Orthorhombic Hf4Nb4MgIn from first principles

Hf4Nb4MgIn was built from Hf2Nb2In (I4/mmm; itself a constructed crystal) by replacing 50% of the In by Zn in an ordered pattern, then replacing Zn by Mg.

Method
The geometry is from r2SCAN (our DFT code, 500 eV cutoff) under symmetry constraints. Values from the hybrid HSE06 (our DFT code), PBEsol (our DFT code) and the machine-learned potential PET-OMat-S follow a separate relaxation.

Computing times, on virtual CPUs of a shared AMD EPYC server
Method | k-points | One run
r2SCAN (our DFT code) | 7×7×7 | 2.6 min on 1 CPU
PBEsol (our DFT code) | 7×7×7 | 85 s on 1 CPU
mBEEF (VASP) | 7×7×7 | not given
HSE06 (our DFT code) | 7×7×7 | 63 s on 16 CPUs
PET-OMat-S | n/a | under 1 s on 1 CPU
One run is the wall time to compute the 10-atom cell from scratch, at fixed geometry with those k-points, plus any analysis of its bands, orbitals and charges, which differs between methods.

HSE06 tends to make a metal's bands too wide and its moments too large, so a GGA is often nearer to measurement. The density of states is a broadened average over interpolated bands, and can be 20% or more from the value at the Fermi level itself.

Structure
The crystal is orthorhombic (Cmmm). Its primitive cell in extended XYZ format, in Å:
10
Lattice="3.387 3.387 0 3.3867 -3.3867 0 -1.6935 -1.6935 -8.8574" pbc="T T T"
Nb 1.694 1.694 -5.194
Nb 1.693 -1.693 -5.177
Nb 3.387 0 -3.68
Nb 0 0 -3.663
Mg 0 0 0
In 3.387 0 0
Hf 1.694 1.694 -1.969
Hf 1.693 -1.693 -1.967
Hf 3.387 0 -6.89
Hf 0 0 -6.889

Properties
Property | r2SCAN | HSE06 | PBEsol | PET-OMat-S
Formation energy (eV/atom) | −0.077 | −0.072 | −0.062 | −0.058
Volume per atom (Å³) | 20.32 | 20.44 | 19.77 | 20.47
Bulk modulus (GPa) | n/a | n/a | 114 | 103
Density of states at E_F (states/eV per atom) | 0.89 | 0.72 | 0.91 | n/a
Shear modulus (GPa) | n/a | n/a | 49 | 42
Debye temperature from elasticity (K) | n/a | n/a | 268 | 251
Highest phonon at Γ (cm⁻¹) | 257 | n/a | 254 | 242

It has no band gap in r2SCAN, and the states at the Fermi level are mainly Hf d and Nb d. It has none in HSE06 either.

Stability
At 0 K, r2SCAN finds no imaginary vibration at the zone centre.